Relaxed structures from a DFT study of Cl at the coincidence interface of Mo(110) with N-terminated WC-type TaN(0001)

They can include metastable forms and reference structures, such as a clean host or a free molecule. Learned potentials proposed many of the starting structures, and made any amorphous part.

A periodic cell (ClMo88N56Ta42), relaxed in r2SCAN with the first 43 atoms held:
187
Lattice="0 7.7175 0 -13.6428 0 0 0.6107 1.8029 22.695" pbc="T T T"
Ta -2.503 2.002 19.205
Ta -5.38 2.527 19.199
Ta -0.578 4.255 19.222
Ta -3.467 4.739 19.202
Ta -6.343 5.292 19.223
Ta -1.54 6.986 19.209
Ta -4.421 7.488 19.194
Ta -7.311 8.058 19.226
Ta 0.396 9.234 19.241
Ta -8.296 3.112 19.259
Ta -11.268 3.704 19.316
Ta -9.288 5.874 19.284
Ta -12.262 6.477 19.276
Ta -10.272 8.638 19.3
N -6.949 1.996 20.497
N -7.91 4.771 20.52
N -5.987 6.945 20.514
N -8.869 7.511 20.513
N -9.873 2.564 20.58
N -13.005 3.226 20.629
N -2.207 3.646 20.614
N -5.044 4.138 20.58
N -0.305 5.943 20.621
N -3.147 6.373 20.606
N -12.034 8.201 20.637
N -1.248 8.647 20.626
N -4.09 9.1 20.596
N -10.993 5.407 20.696
Mo -2.553 1.939 22.058
Mo -5.4 2.187 22.071
Mo -0.736 4.326 22.074
Mo -3.5 4.634 22.053
Mo -12.505 6.724 22.143
Mo -1.613 6.983 22.061
Mo -4.436 7.294 22.051
Mo 0.211 9.377 22.099
Mo -10.798 1.793 22.237
Mo -8.129 2.03 22.219
Mo -9.119 4.539 22.16
Mo -6.352 4.677 22.176
Mo -9.86 7.12 22.222
Mo -7.203 7.239 22.205
Mo -11.783 4.179 22.285
Mo -2.37 1.399 1.629
Mo -7.85 1.482 1.625
Mo -5.089 1.481 1.609
Mo -3.27 4.007 1.608
Mo -6.006 4.057 1.605
Mo -1.454 6.503 1.64
Mo -6.913 6.632 1.624
Mo -4.183 6.608 1.601
Mo -11.49 3.925 1.746
Mo -0.552 3.905 1.68
Mo -8.777 4.026 1.657
Mo -12.412 6.467 1.732
Mo -9.675 6.576 1.736
Mo -13.316 1.311 1.755
Mo -10.585 1.39 1.757
Mo -9.646 2.688 3.936
Mo -6.922 2.741 3.879
Mo -4.201 2.748 3.857
Mo -1.485 2.725 3.908
Mo -13.307 5.269 3.939
Mo -10.559 5.26 3.945
Mo -7.827 5.29 3.89
Mo -5.105 5.324 3.862
Mo -2.389 5.304 3.88
Mo -8.734 7.847 3.923
Mo -6.015 7.898 3.867
Mo -3.291 7.883 3.87
Mo -0.574 7.853 3.929
Mo -12.398 2.692 3.962
Mo -11.479 7.829 3.966
Mo -7.821 1.396 6.127
Mo -5.099 1.431 6.09
Mo -2.381 1.457 6.104
Mo -8.742 3.971 6.123
Mo -6.015 3.978 6.077
Mo -3.283 4.02 6.098
Mo -9.655 6.538 6.141
Mo -6.918 6.548 6.106
Mo -4.187 6.587 6.085
Mo -1.472 6.595 6.131
Mo -13.305 1.436 6.166
Mo -10.565 1.397 6.152
Mo -11.483 3.98 6.166
Mo -0.571 4.02 6.151
Mo -12.393 6.561 6.165
Mo -9.656 2.593 8.348
Mo -6.994 2.672 8.349
Mo -4.137 2.78 8.315
Mo -7.829 5.156 8.342
Mo -5.078 5.283 8.284
Mo -8.76 7.728 8.343
Mo -6.021 7.706 8.31
Mo -3.219 7.95 8.323
Mo -12.355 2.689 8.415
Mo -1.454 2.815 8.387
Mo -10.529 5.179 8.387
Mo -13.268 5.31 8.419
Mo -2.358 5.395 8.37
Mo -11.444 7.789 8.403
Mo -0.529 7.92 8.406
Cl -5.551 1.833 10.041
Mo -13.18 1.422 10.641
Mo -2.329 1.813 10.617
Mo -8.463 3.314 10.647
Mo -0.48 4.111 10.63
Mo -3.389 4.594 10.605
Mo -6.325 5.443 10.641
Mo -12.199 6.447 10.643
Mo -1.465 6.778 10.627
Mo -4.279 7.405 10.648
Mo -10.287 1.028 10.662
Mo -11.252 3.736 10.656
Mo -9.326 6.024 10.659
Mo -7.503 8.205 10.682
N -2.123 3.578 12.019
N -5.107 4.299 12.045
N -3.098 6.339 12.011
N -3.987 1.348 12.092
N -7.199 2.066 12.137
N -9.994 2.636 12.095
N -12.858 3.106 12.075
N -8.048 4.864 12.062
N -10.932 5.376 12.081
N -0.178 5.829 12.064
N -6.106 7.024 12.066
N -9.018 7.609 12.078
N -11.896 8.101 12.076
N -1.13 8.555 12.075
Ta -5.423 2.569 13.334
Ta -2.475 1.962 13.446
Ta -3.475 4.736 13.427
Ta -6.389 5.345 13.447
Ta -4.426 7.518 13.446
Ta -13.198 1.454 13.483
Ta -8.366 3.158 13.486
Ta -11.269 3.695 13.499
Ta -0.533 4.195 13.467
Ta -9.325 5.915 13.493
Ta -12.23 6.433 13.488
Ta -1.496 6.932 13.461
Ta -7.386 8.123 13.479
Ta -10.304 8.665 13.502
N -4.112 1.452 14.868
N -7.045 2.034 14.902
N -9.973 2.589 14.949
N -12.879 3.119 14.931
N -2.158 3.648 14.892
N -5.091 4.206 14.861
N -8.02 4.796 14.928
N -10.938 5.341 14.946
N -0.205 5.862 14.916
N -3.133 6.402 14.884
N -6.065 6.982 14.902
N -8.997 7.551 14.94
N -11.909 8.086 14.941
N -1.178 8.61 14.906
Ta -2.489 2.002 16.323
Ta -5.411 2.556 16.298
Ta -0.54 4.219 16.349
Ta -3.463 4.753 16.314
Ta -6.386 5.316 16.333
Ta -1.514 6.967 16.337
Ta -4.436 7.512 16.316
Ta 0.434 1.469 16.366
Ta -8.337 3.126 16.369
Ta -11.261 3.683 16.399
Ta -9.312 5.884 16.386
Ta -12.234 6.435 16.383
Ta -7.361 8.08 16.35
Ta -10.288 8.644 16.394
N -4.106 1.443 17.744
N -5.076 4.194 17.749
N -7.021 2.009 17.765
N -9.962 2.577 17.832
N -12.888 3.144 17.811
N -2.167 3.659 17.762
N -8.003 4.771 17.791
N -10.942 5.338 17.842
N -0.22 5.89 17.791
N -3.135 6.403 17.751
N -6.046 6.956 17.757
N -8.984 7.529 17.807
N -11.916 8.103 17.823
N -1.194 8.633 17.774

A periodic cell (ClMo88N56Ta42), relaxed in r2SCAN with the first 43 atoms held:
187
Lattice="0 7.7175 0 -13.6428 0 0 0.6107 1.8029 22.695" pbc="T T T"
Ta -2.503 2.002 19.205
Ta -5.38 2.527 19.199
Ta -0.578 4.255 19.222
Ta -3.467 4.739 19.202
Ta -6.343 5.292 19.223
Ta -1.54 6.986 19.209
Ta -4.421 7.488 19.194
Ta -7.311 8.058 19.226
Ta 0.396 9.234 19.241
Ta -8.296 3.112 19.259
Ta -11.268 3.704 19.316
Ta -9.288 5.874 19.284
Ta -12.262 6.477 19.276
Ta -10.272 8.638 19.3
N -6.949 1.996 20.497
N -7.91 4.771 20.52
N -5.987 6.945 20.514
N -8.869 7.511 20.513
N -9.873 2.564 20.58
N -13.005 3.226 20.629
N -2.207 3.646 20.614
N -5.044 4.138 20.58
N -0.305 5.943 20.621
N -3.147 6.373 20.606
N -12.034 8.201 20.637
N -1.248 8.647 20.626
N -4.09 9.1 20.596
N -10.993 5.407 20.696
Mo -2.553 1.939 22.058
Mo -5.4 2.187 22.071
Mo -0.736 4.326 22.074
Mo -3.5 4.634 22.053
Mo -12.505 6.724 22.143
Mo -1.613 6.983 22.061
Mo -4.436 7.294 22.051
Mo 0.211 9.377 22.099
Mo -10.798 1.793 22.237
Mo -8.129 2.03 22.219
Mo -9.119 4.539 22.16
Mo -6.352 4.677 22.176
Mo -9.86 7.12 22.222
Mo -7.203 7.239 22.205
Mo -11.783 4.179 22.285
Mo -2.366 1.382 1.627
Mo -7.846 1.47 1.625
Mo -5.085 1.465 1.611
Mo -6 4.044 1.606
Mo -3.268 3.993 1.608
Mo -1.448 6.486 1.639
Mo -6.91 6.618 1.628
Mo -4.177 6.592 1.601
Mo -11.486 3.911 1.743
Mo -0.548 3.887 1.681
Mo -8.775 4.012 1.656
Mo -12.406 6.451 1.731
Mo -9.67 6.562 1.733
Mo -13.31 1.295 1.756
Mo -10.581 1.375 1.762
Mo -9.639 2.661 3.935
Mo -6.92 2.706 3.877
Mo -4.194 2.712 3.858
Mo -1.479 2.695 3.9
Mo -13.299 5.241 3.938
Mo -10.555 5.231 3.949
Mo -7.82 5.259 3.895
Mo -5.099 5.288 3.868
Mo -2.381 5.272 3.879
Mo -8.728 7.813 3.929
Mo -3.285 7.846 3.868
Mo -0.566 7.824 3.924
Mo -6.008 7.863 3.867
Mo -12.391 2.663 3.964
Mo -11.47 7.803 3.965
Mo -7.819 1.354 6.117
Mo -5.098 1.361 6.073
Mo -2.367 1.398 6.105
Mo -8.737 3.924 6.135
Mo -6.007 3.931 6.082
Mo -3.268 3.969 6.096
Mo -0.558 3.974 6.148
Mo -9.642 6.496 6.141
Mo -6.904 6.496 6.118
Mo -4.186 6.531 6.095
Mo -1.463 6.552 6.119
Mo -13.293 1.396 6.162
Mo -10.56 1.359 6.162
Mo -11.471 3.941 6.164
Mo -12.386 6.529 6.168
Mo -6.912 2.534 8.342
Mo -4.16 2.652 8.277
Mo -7.846 5.101 8.332
Mo -5.103 5.074 8.29
Mo -2.296 5.315 8.345
Mo -8.745 7.682 8.333
Mo -3.211 7.871 8.333
Mo -9.616 2.544 8.37
Mo -12.343 2.655 8.418
Mo -1.438 2.753 8.391
Mo -10.527 5.147 8.393
Mo -13.244 5.265 8.411
Mo -11.433 7.754 8.408
Mo -6.068 7.771 8.368
Mo -0.532 7.884 8.401
Cl -4.608 6.846 10.019
Mo -13.167 1.416 10.64
Mo -2.438 1.859 10.607
Mo -5.369 2.71 10.633
Mo -11.244 3.743 10.647
Mo -0.498 4.082 10.634
Mo -3.333 4.628 10.649
Mo -12.228 6.444 10.648
Mo -1.377 6.807 10.613
Mo -7.499 8.29 10.647
Mo -10.298 1.028 10.656
Mo -8.371 3.292 10.66
Mo -6.531 5.458 10.682
Mo -9.328 6.029 10.66
N -4.135 1.557 12.042
N -2.13 3.611 12.021
N -1.162 8.573 12.029
N -7.091 2.127 12.058
N -9.974 2.653 12.079
N -12.86 3.11 12.072
N -5.135 4.286 12.059
N -8.058 4.877 12.074
N -10.937 5.381 12.077
N -0.169 5.831 12.079
N -3.024 6.33 12.086
N -6.234 7.039 12.131
N -9.038 7.625 12.092
N -11.899 8.106 12.077
Ta -4.455 7.545 13.328
Ta -2.507 2 13.43
Ta -5.422 2.602 13.439
Ta -3.458 4.78 13.445
Ta -1.511 6.947 13.449
Ta -13.213 1.465 13.475
Ta -8.361 3.178 13.489
Ta -11.267 3.703 13.494
Ta -0.53 4.203 13.469
Ta -6.421 5.382 13.473
Ta -9.341 5.93 13.499
Ta -12.235 6.442 13.489
Ta -7.401 8.135 13.478
Ta -10.307 8.68 13.499
N -4.121 1.462 14.858
N -7.052 2.052 14.917
N -9.974 2.602 14.946
N -12.881 3.126 14.927
N -2.164 3.664 14.889
N -5.095 4.238 14.896
N -8.029 4.808 14.933
N -10.945 5.347 14.947
N -0.21 5.874 14.916
N -3.143 6.429 14.868
N -6.075 7.006 14.894
N -9.007 7.564 14.943
N -11.915 8.098 14.938
N -1.19 8.629 14.899
Ta -2.493 2.012 16.317
Ta -5.415 2.568 16.32
Ta -0.544 4.228 16.349
Ta -3.467 4.769 16.317
Ta -6.39 5.331 16.341
Ta -1.519 6.979 16.33
Ta -4.44 7.527 16.291
Ta 0.428 1.478 16.362
Ta -8.342 3.135 16.373
Ta -11.266 3.69 16.398
Ta -9.319 5.893 16.388
Ta -12.24 6.443 16.382
Ta -7.366 8.092 16.352
Ta -10.294 8.652 16.394
N -4.105 1.443 17.742
N -3.139 6.414 17.747
N -7.026 2.014 17.77
N -9.965 2.582 17.832
N -12.89 3.147 17.81
N -2.169 3.664 17.762
N -5.077 4.204 17.756
N -8.007 4.777 17.793
N -10.946 5.342 17.843
N -0.223 5.895 17.79
N -6.044 6.966 17.754
N -8.988 7.535 17.808
N -11.92 8.107 17.823
N -1.196 8.639 17.772

A periodic cell (ClMo88N56Ta42), relaxed in r2SCAN with the first 43 atoms held:
187
Lattice="0 7.7175 0 -13.6428 0 0 0.6107 1.8029 22.695" pbc="T T T"
Ta -2.503 2.002 19.205
Ta -5.38 2.527 19.199
Ta -0.578 4.255 19.222
Ta -3.467 4.739 19.202
Ta -6.343 5.292 19.223
Ta -1.54 6.986 19.209
Ta -4.421 7.488 19.194
Ta -7.311 8.058 19.226
Ta 0.396 9.234 19.241
Ta -8.296 3.112 19.259
Ta -11.268 3.704 19.316
Ta -9.288 5.874 19.284
Ta -12.262 6.477 19.276
Ta -10.272 8.638 19.3
N -6.949 1.996 20.497
N -7.91 4.771 20.52
N -5.987 6.945 20.514
N -8.869 7.511 20.513
N -9.873 2.564 20.58
N -13.005 3.226 20.629
N -2.207 3.646 20.614
N -5.044 4.138 20.58
N -0.305 5.943 20.621
N -3.147 6.373 20.606
N -12.034 8.201 20.637
N -1.248 8.647 20.626
N -4.09 9.1 20.596
N -10.993 5.407 20.696
Mo -2.553 1.939 22.058
Mo -5.4 2.187 22.071
Mo -0.736 4.326 22.074
Mo -3.5 4.634 22.053
Mo -12.505 6.724 22.143
Mo -1.613 6.983 22.061
Mo -4.436 7.294 22.051
Mo 0.211 9.377 22.099
Mo -10.798 1.793 22.237
Mo -8.129 2.03 22.219
Mo -9.119 4.539 22.16
Mo -6.352 4.677 22.176
Mo -9.86 7.12 22.222
Mo -7.203 7.239 22.205
Mo -11.783 4.179 22.285
Mo -2.373 1.411 1.629
Mo -7.853 1.492 1.621
Mo -5.092 1.492 1.609
Mo -3.272 4.018 1.609
Mo -6.008 4.067 1.602
Mo -1.456 6.516 1.64
Mo -6.917 6.641 1.623
Mo -4.184 6.617 1.6
Mo -11.492 3.935 1.742
Mo -0.556 3.916 1.677
Mo -8.779 4.035 1.656
Mo -12.414 6.478 1.735
Mo -9.676 6.588 1.735
Mo -13.32 1.324 1.754
Mo -10.588 1.401 1.761
Mo -9.649 2.709 3.929
Mo -1.488 2.745 3.911
Mo -6.927 2.767 3.878
Mo -4.204 2.773 3.857
Mo -13.31 5.29 3.936
Mo -10.564 5.279 3.946
Mo -7.828 5.314 3.893
Mo -5.109 5.349 3.86
Mo -2.39 5.322 3.884
Mo -8.738 7.868 3.918
Mo -6.022 7.924 3.86
Mo -3.297 7.905 3.868
Mo -0.579 7.873 3.929
Mo -12.405 2.711 3.963
Mo -11.482 7.851 3.962
Mo -10.575 1.43 6.15
Mo -7.829 1.436 6.13
Mo -5.1 1.468 6.074
Mo -2.382 1.486 6.112
Mo -8.74 4.002 6.133
Mo -6.012 4.029 6.089
Mo -3.291 4.062 6.096
Mo -9.66 6.578 6.127
Mo -6.922 6.581 6.098
Mo -4.195 6.62 6.078
Mo -1.481 6.627 6.128
Mo -13.31 1.459 6.164
Mo -11.484 4.007 6.157
Mo -0.577 4.047 6.156
Mo -12.402 6.592 6.167
Mo -6.934 2.613 8.318
Mo -4.15 2.826 8.3
Mo -7.918 5.264 8.316
Mo -5.053 5.372 8.313
Mo -5.985 7.893 8.294
Mo -3.266 8.009 8.326
Mo -9.668 2.624 8.358
Mo -12.362 2.709 8.414
Mo -1.454 2.843 8.398
Mo -10.566 5.216 8.364
Mo -13.276 5.331 8.416
Mo -2.372 5.439 8.364
Mo -11.443 7.808 8.4
Mo -8.738 7.765 8.358
Mo -0.547 7.951 8.415
Cl -6.504 4.636 10.088
Mo -13.156 1.425 10.636
Mo -2.448 1.759 10.622
Mo -0.495 4.11 10.63
Mo -3.288 4.554 10.626
Mo -9.428 6.056 10.646
Mo -1.44 6.806 10.618
Mo -4.342 7.381 10.608
Mo -7.299 8.198 10.647
Mo -10.281 1.037 10.657
Mo -5.247 2.503 10.656
Mo -8.456 3.238 10.683
Mo -11.25 3.74 10.661
Mo -12.206 6.437 10.652
N -4.083 1.379 12.013
N -3.094 6.313 12.003
N -7.077 2.059 12.077
N -9.975 2.627 12.079
N -12.858 3.102 12.072
N -2.096 3.569 12.071
N -4.963 4.104 12.109
N -8.164 4.812 12.149
N -10.953 5.365 12.094
N -0.179 5.826 12.068
N -6.082 7.057 12.053
N -9.005 7.606 12.064
N -11.892 8.098 12.08
N -1.147 8.553 12.052
Ta -6.394 5.321 13.346
Ta -3.442 4.706 13.447
Ta -4.447 7.483 13.427
Ta -13.197 1.447 13.479
Ta -2.467 1.952 13.454
Ta -5.398 2.551 13.457
Ta -8.353 3.153 13.489
Ta -11.269 3.684 13.501
Ta -0.522 4.186 13.474
Ta -9.333 5.901 13.492
Ta -12.236 6.429 13.494
Ta -1.502 6.929 13.456
Ta -7.358 8.095 13.455
Ta -10.29 8.655 13.494
N -4.104 1.431 14.884
N -7.037 2.016 14.913
N -9.965 2.58 14.946
N -12.875 3.11 14.934
N -2.149 3.634 14.9
N -5.083 4.202 14.877
N -8.016 4.784 14.915
N -10.939 5.331 14.949
N -0.205 5.859 14.919
N -3.128 6.392 14.887
N -6.062 6.956 14.869
N -8.991 7.544 14.936
N -11.904 8.083 14.939
N -1.176 8.602 14.904
Ta -2.485 1.993 16.329
Ta -5.409 2.546 16.323
Ta -3.46 4.747 16.321
Ta -6.384 5.308 16.312
Ta -1.512 6.961 16.336
Ta -4.434 7.5 16.312
Ta -7.359 8.069 16.343
Ta 0.439 1.464 16.366
Ta -8.333 3.117 16.368
Ta -11.257 3.677 16.399
Ta -0.536 4.213 16.353
Ta -9.309 5.878 16.382
Ta -12.231 6.431 16.384
Ta -10.283 8.637 16.391
N -4.102 1.434 17.748
N -7.023 2 17.768
N -9.959 2.573 17.831
N -12.885 3.141 17.811
N -2.165 3.655 17.764
N -5.077 4.195 17.752
N -7.999 4.767 17.786
N -10.94 5.335 17.842
N -0.218 5.888 17.791
N -3.133 6.401 17.752
N -6.045 6.948 17.751
N -8.982 7.525 17.805
N -11.914 8.1 17.823
N -1.191 8.629 17.775

A periodic cell (ClMo88N56Ta42), relaxed in r2SCAN with the first 43 atoms held:
187
Lattice="0 7.7175 0 -13.6428 0 0 0.6107 1.8029 22.695" pbc="T T T"
Ta -2.503 2.002 19.205
Ta -5.38 2.527 19.199
Ta -0.578 4.255 19.222
Ta -3.467 4.739 19.202
Ta -6.343 5.292 19.223
Ta -1.54 6.986 19.209
Ta -4.421 7.488 19.194
Ta -7.311 8.058 19.226
Ta 0.396 9.234 19.241
Ta -8.296 3.112 19.259
Ta -11.268 3.704 19.316
Ta -9.288 5.874 19.284
Ta -12.262 6.477 19.276
Ta -10.272 8.638 19.3
N -6.949 1.996 20.497
N -7.91 4.771 20.52
N -5.987 6.945 20.514
N -8.869 7.511 20.513
N -9.873 2.564 20.58
N -13.005 3.226 20.629
N -2.207 3.646 20.614
N -5.044 4.138 20.58
N -0.305 5.943 20.621
N -3.147 6.373 20.606
N -12.034 8.201 20.637
N -1.248 8.647 20.626
N -4.09 9.1 20.596
N -10.993 5.407 20.696
Mo -2.553 1.939 22.058
Mo -5.4 2.187 22.071
Mo -0.736 4.326 22.074
Mo -3.5 4.634 22.053
Mo -12.505 6.724 22.143
Mo -1.613 6.983 22.061
Mo -4.436 7.294 22.051
Mo 0.211 9.377 22.099
Mo -10.798 1.793 22.237
Mo -8.129 2.03 22.219
Mo -9.119 4.539 22.16
Mo -6.352 4.677 22.176
Mo -9.86 7.12 22.222
Mo -7.203 7.239 22.205
Mo -11.783 4.179 22.285
Mo -2.375 1.409 1.629
Mo -7.854 1.491 1.621
Mo -5.093 1.491 1.609
Mo -3.274 4.018 1.607
Mo -6.009 4.067 1.603
Mo -1.46 6.514 1.637
Mo -6.918 6.642 1.622
Mo -4.186 6.618 1.6
Mo -11.495 3.935 1.744
Mo -0.557 3.917 1.675
Mo -8.781 4.035 1.653
Mo -12.415 6.477 1.731
Mo -9.677 6.586 1.736
Mo -13.32 1.322 1.755
Mo -10.587 1.403 1.76
Mo -9.65 2.71 3.929
Mo -1.491 2.745 3.906
Mo -6.932 2.767 3.873
Mo -4.207 2.771 3.854
Mo -13.317 5.289 3.934
Mo -10.566 5.279 3.94
Mo -7.832 5.316 3.892
Mo -5.11 5.348 3.862
Mo -2.394 5.323 3.884
Mo -8.738 7.87 3.925
Mo -6.022 7.923 3.863
Mo -3.296 7.901 3.867
Mo -0.58 7.873 3.923
Mo -12.407 2.713 3.959
Mo -11.486 7.851 3.962
Mo -10.582 1.442 6.139
Mo -7.829 1.428 6.125
Mo -5.105 1.458 6.066
Mo -2.385 1.481 6.093
Mo -8.749 4.005 6.14
Mo -6.016 4.021 6.068
Mo -3.285 4.055 6.096
Mo -9.661 6.575 6.131
Mo -6.923 6.592 6.109
Mo -4.207 6.62 6.088
Mo -1.485 6.624 6.131
Mo -13.317 1.464 6.162
Mo -11.495 4.016 6.152
Mo -0.581 4.047 6.152
Mo -12.404 6.592 6.161
Mo -6.889 2.737 8.302
Mo -4.17 2.818 8.276
Mo -7.859 5.197 8.297
Mo -5.092 5.334 8.3
Mo -8.84 7.831 8.308
Mo -3.268 8.006 8.316
Mo -9.652 2.641 8.378
Mo -12.365 2.713 8.407
Mo -1.466 2.845 8.396
Mo -10.567 5.222 8.38
Mo -13.281 5.33 8.417
Mo -2.384 5.435 8.38
Mo -11.478 7.826 8.379
Mo -5.968 7.861 8.367
Mo -0.548 7.95 8.408
Cl -7.468 7.552 10.17
Mo -10.384 1.067 10.646
Mo -13.159 1.415 10.642
Mo -2.41 1.799 10.607
Mo -5.316 2.562 10.616
Mo -8.296 3.262 10.638
Mo -0.481 4.111 10.623
Mo -3.437 4.518 10.639
Mo -1.455 6.802 10.617
Mo -4.239 7.359 10.627
Mo -11.242 3.759 10.651
Mo -6.267 5.369 10.674
Mo -9.374 5.993 10.679
Mo -12.214 6.445 10.654
N -4.089 1.374 11.984
N -2.125 3.575 12.036
N -5.091 4.197 12.045
N -7.054 2.123 12.072
N -9.963 2.635 12.062
N -12.859 3.103 12.075
N -8.036 4.834 12.086
N -10.928 5.364 12.072
N -0.182 5.825 12.062
N -3.078 6.312 12.057
N -5.957 6.895 12.146
N -11.914 8.093 12.091
N -1.149 8.554 12.053
N -9.128 7.561 12.164
Ta -2.478 1.96 13.446
Ta -5.427 2.54 13.434
Ta -4.415 7.475 13.449
Ta -7.367 8.092 13.365
Ta -13.206 1.45 13.482
Ta -8.328 3.141 13.464
Ta -11.258 3.682 13.49
Ta -0.526 4.185 13.467
Ta -3.444 4.71 13.457
Ta -6.373 5.324 13.476
Ta -9.325 5.908 13.498
Ta -12.236 6.423 13.491
Ta -1.495 6.927 13.462
Ta -10.304 8.652 13.496
N -4.103 1.434 14.885
N -7.037 2.006 14.884
N -9.963 2.582 14.943
N -12.874 3.113 14.929
N -2.15 3.634 14.895
N -5.08 4.192 14.896
N -8.013 4.777 14.93
N -10.935 5.329 14.945
N -0.204 5.855 14.919
N -3.122 6.388 14.895
N -6.055 6.967 14.893
N -8.991 7.541 14.927
N -11.908 8.079 14.941
N -1.179 8.606 14.904
Ta -2.484 1.993 16.327
Ta -5.408 2.542 16.32
Ta -3.458 4.744 16.327
Ta -6.384 5.306 16.341
Ta -1.509 6.961 16.339
Ta -4.433 7.502 16.32
Ta -7.358 8.069 16.325
Ta 0.439 1.464 16.366
Ta -8.334 3.114 16.362
Ta -11.255 3.676 16.395
Ta -0.534 4.213 16.351
Ta -9.308 5.876 16.382
Ta -12.23 6.43 16.383
Ta -10.282 8.637 16.388
N -4.101 1.436 17.749
N -7.024 1.997 17.762
N -9.959 2.572 17.83
N -12.884 3.141 17.81
N -2.163 3.654 17.765
N -5.074 4.191 17.757
N -8.003 4.763 17.791
N -10.94 5.334 17.842
N -0.217 5.887 17.792
N -3.132 6.4 17.754
N -6.047 6.954 17.755
N -8.979 7.525 17.802
N -11.914 8.1 17.823
N -1.191 8.63 17.775
